Relaxed surfaces of Ti3InN2 (P63/mmc)

Miller indices refer to the conventional cell with roughly a = 3.0 Å, c = 18.9 Å. A slab's termination, or an adsorbate's site, needn't be the most stable one. Unless it was free, the lattice is the bulk crystal's, which may come from another functional.

A (10-10) slab (8 In, 16 N and 24 Ti atoms), relaxed in r2SCAN with the first 24 atoms held:
48
Lattice="3.0545 0 0 0 18.8238 0 0 0 27.9264" pbc="T T F"
N 1.527 1.24 11.759
N 1.527 8.172 11.759
Ti 1.527 11.718 11.759
Ti 1.527 16.518 11.759
Ti 0 0 12.641
In 0 4.706 12.641
Ti 0 9.412 12.641
In 0 14.118 12.641
Ti 1.527 2.306 13.522
Ti 1.527 7.106 13.522
N 1.527 10.652 13.522
N 1.527 17.583 13.522
N 0 1.24 14.404
N 0 8.172 14.404
Ti 0 11.718 14.404
Ti 0 16.518 14.404
Ti 1.527 0 15.286
In 1.527 4.706 15.286
Ti 1.527 9.412 15.286
In 1.527 14.118 15.286
Ti 0 2.306 16.168
Ti 0 7.106 16.168
N 0 10.652 16.168
N 0 17.583 16.168
In 0 4.706 7.275
Ti 1.527 2.255 8.437
Ti 1.527 7.157 8.437
N 0 1.109 9.096
N 0 8.303 9.096
In 1.527 4.706 9.957
Ti 1.527 0.035 10.128
Ti 1.527 9.377 10.128
Ti 0 2.34 10.871
Ti 0 7.072 10.871
N 0 10.725 10.888
N 0 17.511 10.888
N 1.527 1.313 17.038
N 1.527 8.099 17.038
Ti 1.527 11.752 17.055
Ti 1.527 16.484 17.055
Ti 0 9.447 17.798
Ti 0 18.789 17.798
In 0 14.118 17.97
N 1.527 10.521 18.83
N 1.527 17.715 18.83
Ti 0 11.667 19.49
Ti 0 16.569 19.49
In 1.527 14.118 20.651

A (10-11) slab (8 In, 16 N and 24 Ti atoms), relaxed in r2SCAN with the first 21 atoms held:
48
Lattice="3.0545 0 0 1.5272 19.0088 0 0 0 27.9002" pbc="T T F"
N 3.054 10.058 11.67
Ti 1.527 18.273 11.934
N 1.527 7.479 12.198
In 3.054 3.924 12.589
N 3.054 16.922 12.635
Ti 1.527 10.99 12.692
Ti 1.527 1.424 13.128
Ti 3.054 8.584 13.244
Ti 1.527 15.744 13.36
Ti 1.527 6.178 13.796
N 3.054 0.247 13.853
In 3.054 13.244 13.899
N 1.527 9.69 14.29
Ti 3.054 17.904 14.554
N 3.054 7.11 14.818
In 1.527 3.556 15.209
Ti 3.054 10.622 15.311
N 1.527 16.553 15.254
Ti 3.054 1.056 15.748
Ti 1.527 8.216 15.863
Ti 3.054 15.376 15.979
In 3.054 4.679 7.269
Ti 1.527 2.107 8.082
N 3.054 0.888 8.572
Ti 1.527 6.926 8.759
Ti 3.054 18.7 9.442
N 3.054 7.958 9.569
In 1.527 4.296 9.932
N 1.527 17.266 9.999
Ti 3.054 1.825 10.521
Ti 1.527 8.894 10.747
Ti 3.054 16.189 10.73
In 1.527 13.636 11.111
Ti 3.054 6.505 11.168
N 1.527 0.61 11.257
Ti 3.054 5.86 16.406
N 3.054 18.975 16.473
In 1.527 12.867 16.594
N 3.054 9.334 16.882
Ti 1.527 17.539 17.039
N 1.527 6.694 17.413
N 3.054 16.343 17.911
Ti 1.527 10.329 17.983
Ti 3.054 7.91 18.318
Ti 1.527 15.124 18.414
In 3.054 12.699 19.4
N 1.527 8.791 19.509
Ti 3.054 9.828 20.231

A (10-12) slab (10 In, 20 N and 30 Ti atoms), relaxed in r2SCAN:
60
Lattice="3.0545 0 0 0 19.5532 0 0 0 29.5296" pbc="T T F"
Ti 1.527 6.528 7.661
In 1.527 3.627 8.136
N 0 7.443 8.517
Ti 0 1.148 8.823
N 1.527 19.443 9.171
Ti 1.527 8.163 9.811
Ti 0 5.753 9.866
Ti 0 18.158 9.876
N 1.527 16.682 10.224
In 1.527 12.94 10.65
Ti 0 15.503 10.761
In 0 3.098 10.927
N 0 9.216 10.853
N 1.527 6.591 11.078
Ti 1.527 0.579 11.223
N 0 18.837 11.792
Ti 1.527 10.023 11.864
Ti 0 7.553 12.267
Ti 1.527 17.428 12.309
Ti 1.527 5.124 12.468
N 0 15.991 12.732
In 0 12.166 13.281
Ti 1.527 14.697 13.262
N 1.527 8.579 13.356
In 1.527 2.37 13.576
N 0 5.908 13.622
Ti 0 19.412 13.755
N 1.527 18.138 14.304
Ti 0 9.394 14.492
Ti 1.527 6.914 14.765
Ti 0 16.69 14.765
Ti 0 4.434 15.037
N 1.527 15.242 15.226
Ti 0 13.969 15.774
N 0 7.92 15.908
In 1.527 11.457 15.954
In 0 1.661 16.248
N 1.527 5.248 16.173
Ti 1.527 18.684 16.268
N 0 17.389 16.798
Ti 1.527 8.704 17.062
Ti 1.527 15.952 17.221
Ti 0 6.275 17.263
Ti 1.527 3.804 17.665
N 0 14.543 17.738
Ti 1.527 13.248 18.307
N 1.527 7.236 18.451
In 0 10.729 18.602
N 0 4.612 18.677
Ti 0 17.877 18.769
In 1.527 0.887 18.879
N 1.527 16.698 19.306
Ti 1.527 5.664 19.718
Ti 0 8.074 19.664
Ti 0 15.222 19.653
N 1.527 13.938 20.359
Ti 0 12.68 20.706
N 0 6.384 21.012
In 1.527 10.2 21.393
Ti 1.527 7.3 21.868

A (20-21) slab (16 In, 32 N and 48 Ti atoms), relaxed in r2SCAN with the first 51 atoms held:
96
Lattice="3.0545 0 0 1.5272 37.7405 0 0 0 28.8251" pbc="T T F"
Ti 1.527 27.981 11.638
N 3.054 17.293 11.771
N 1.527 7.842 11.991
Ti 3.054 20.83 12.02
In 1.527 32.675 11.968
Ti 1.527 11.38 12.239
Ti 1.527 37.37 12.298
Ti 3.054 25.619 12.356
In 3.054 4.324 12.628
Ti 1.527 16.168 12.576
N 3.054 29.156 12.605
N 1.527 19.706 12.824
Ti 3.054 9.018 12.957
N 3.054 36.071 13.09
Ti 1.527 1.867 13.339
In 3.054 13.712 13.287
N 1.527 26.62 13.31
Ti 3.054 18.407 13.617
Ti 1.527 30.157 13.559
Ti 1.527 6.656 13.675
N 1.527 10.193 13.924
In 3.054 23.101 13.947
Ti 1.527 34.946 13.895
N 3.054 0.743 14.144
Ti 3.054 27.795 14.277
N 1.527 17.108 14.41
N 3.054 7.657 14.63
In 3.054 32.49 14.607
Ti 1.527 20.645 14.658
Ti 3.054 11.194 14.878
Ti 3.054 37.184 14.936
Ti 1.527 25.434 14.995
Ti 3.054 15.983 15.215
N 1.527 28.971 15.243
In 1.527 4.138 15.266
N 3.054 19.52 15.463
Ti 1.527 8.833 15.596
N 1.527 35.885 15.729
In 1.527 13.527 15.926
N 3.054 26.435 15.949
Ti 3.054 1.682 15.978
Ti 3.054 29.972 16.198
Ti 3.054 6.471 16.314
Ti 1.527 18.221 16.256
Ti 3.054 34.761 16.534
N 3.054 10.008 16.563
In 1.527 22.916 16.586
N 1.527 0.557 16.783
Ti 1.527 27.61 16.916
N 3.054 16.922 17.048
In 1.527 32.304 17.245
In 3.054 4.713 7.275
Ti 1.527 2.192 8.263
Ti 1.527 7.067 8.605
In 3.054 23.463 8.587
N 3.054 1.007 8.835
N 3.054 8.162 9.345
Ti 1.527 20.96 9.571
Ti 3.054 37.611 9.787
Ti 1.527 25.817 9.897
In 1.527 4.514 9.954
N 3.054 19.776 10.14
Ti 1.527 9.16 10.449
N 1.527 36.214 10.443
N 3.054 26.934 10.595
Ti 3.054 2.086 10.709
Ti 3.054 6.808 11.03
Ti 1.527 18.628 11.104
N 3.054 10.451 11.303
In 1.527 23.287 11.277
Ti 3.054 35.194 11.255
N 1.527 0.921 11.528
N 1.527 7.398 17.251
Ti 3.054 20.393 17.298
Ti 1.527 36.967 17.445
Ti 1.527 11.041 17.524
Ti 3.054 25.296 17.619
Ti 1.527 15.757 17.856
N 3.054 28.796 17.851
Ti 3.054 8.69 18.104
N 1.527 19.374 18.11
N 3.054 35.826 18.404
In 3.054 13.332 18.603
N 1.527 26.2 18.567
Ti 3.054 17.979 18.776
Ti 1.527 29.872 18.876
Ti 1.527 34.645 18.977
N 1.527 9.686 19.21
Ti 3.054 27.476 19.382
N 1.527 16.842 19.727
Ti 3.054 10.78 19.95
In 3.054 32.311 20.093
Ti 3.054 15.655 20.299
N 1.527 28.438 20.505
Ti 3.054 29.523 21.153
In 1.527 13.133 21.282

A (20-23) slab (16 In, 32 N and 48 Ti atoms), relaxed in r2SCAN with the first 46 atoms held:
96
Lattice="3.0545 0 0 1.5272 38.475 0 0 0 28.2254" pbc="T T F"
Ti 1.527 20.493 11.6
Ti 1.527 30.067 11.816
In 1.527 13.269 11.88
N 3.054 9.696 12.028
N 3.054 19.269 12.243
Ti 3.054 27.629 12.203
N 3.054 35.988 12.163
N 1.527 7.087 12.379
In 3.054 3.514 12.527
Ti 1.527 25.191 12.59
Ti 1.527 34.764 12.806
Ti 1.527 0.983 12.895
Ti 1.527 17.873 12.85
Ti 1.527 10.556 13.11
In 3.054 32.233 13.174
N 1.527 28.66 13.322
Ti 3.054 8.118 13.497
N 3.054 16.478 13.457
N 1.527 38.234 13.538
N 3.054 26.051 13.673
In 1.527 22.478 13.821
Ti 1.527 5.68 13.885
Ti 1.527 15.254 14.1
Ti 3.054 36.838 14.145
Ti 3.054 19.948 14.189
Ti 3.054 29.521 14.404
In 3.054 12.723 14.468
N 1.527 9.15 14.616
N 1.527 18.723 14.832
Ti 1.527 27.083 14.792
N 1.527 35.443 14.751
N 3.054 6.541 14.967
In 1.527 2.968 15.115
Ti 3.054 24.645 15.179
Ti 3.054 17.328 15.439
Ti 3.054 34.218 15.395
Ti 3.054 0.437 15.483
Ti 3.054 10.011 15.699
In 1.527 31.688 15.762
N 3.054 28.115 15.91
N 1.527 15.932 16.046
Ti 1.527 7.573 16.086
N 3.054 37.688 16.126
N 1.527 25.506 16.261
In 3.054 21.933 16.409
Ti 3.054 5.135 16.473
In 3.054 4.628 7.271
Ti 1.527 26.333 7.737
Ti 1.527 2.007 7.914
N 3.054 0.758 8.323
In 1.527 23.416 8.362
N 3.054 27.312 8.535
Ti 1.527 6.77 8.91
Ti 3.054 37.985 9.117
Ti 3.054 20.931 9.182
N 1.527 19.682 9.598
N 1.527 36.524 9.578
N 3.054 7.745 9.788
Ti 1.527 28.121 9.785
In 1.527 4.069 9.903
Ti 3.054 25.676 9.949
Ti 3.054 35.4 10.224
Ti 3.054 1.567 10.33
Ti 3.054 18.436 10.386
In 1.527 32.822 10.413
N 3.054 29.222 10.791
N 1.527 16.967 10.856
N 1.527 0.3 10.984
Ti 1.527 8.598 11.027
N 1.527 26.591 11.112
In 3.054 23.043 11.155
Ti 3.054 6.187 11.287
Ti 3.054 15.853 11.524
Ti 1.527 37.403 11.612
Ti 1.527 36.279 16.6
Ti 3.054 14.674 16.688
Ti 1.527 19.344 16.767
In 1.527 12.143 17.135
Ti 1.527 29.052 17.051
N 3.054 8.607 17.176
Ti 3.054 26.597 17.231
N 3.054 18.226 17.433
N 3.054 35.019 17.394
N 1.527 5.923 17.522
Ti 1.527 33.771 17.798
Ti 1.527 16.754 17.897
Ti 1.527 9.516 18.342
Ti 3.054 7.075 18.504
N 1.527 27.427 18.48
In 3.054 31.306 18.588
N 3.054 15.506 18.684
Ti 1.527 14.259 19.105
Ti 3.054 28.406 19.272
N 1.527 7.872 19.755
In 3.054 11.775 19.925
Ti 3.054 8.853 20.551
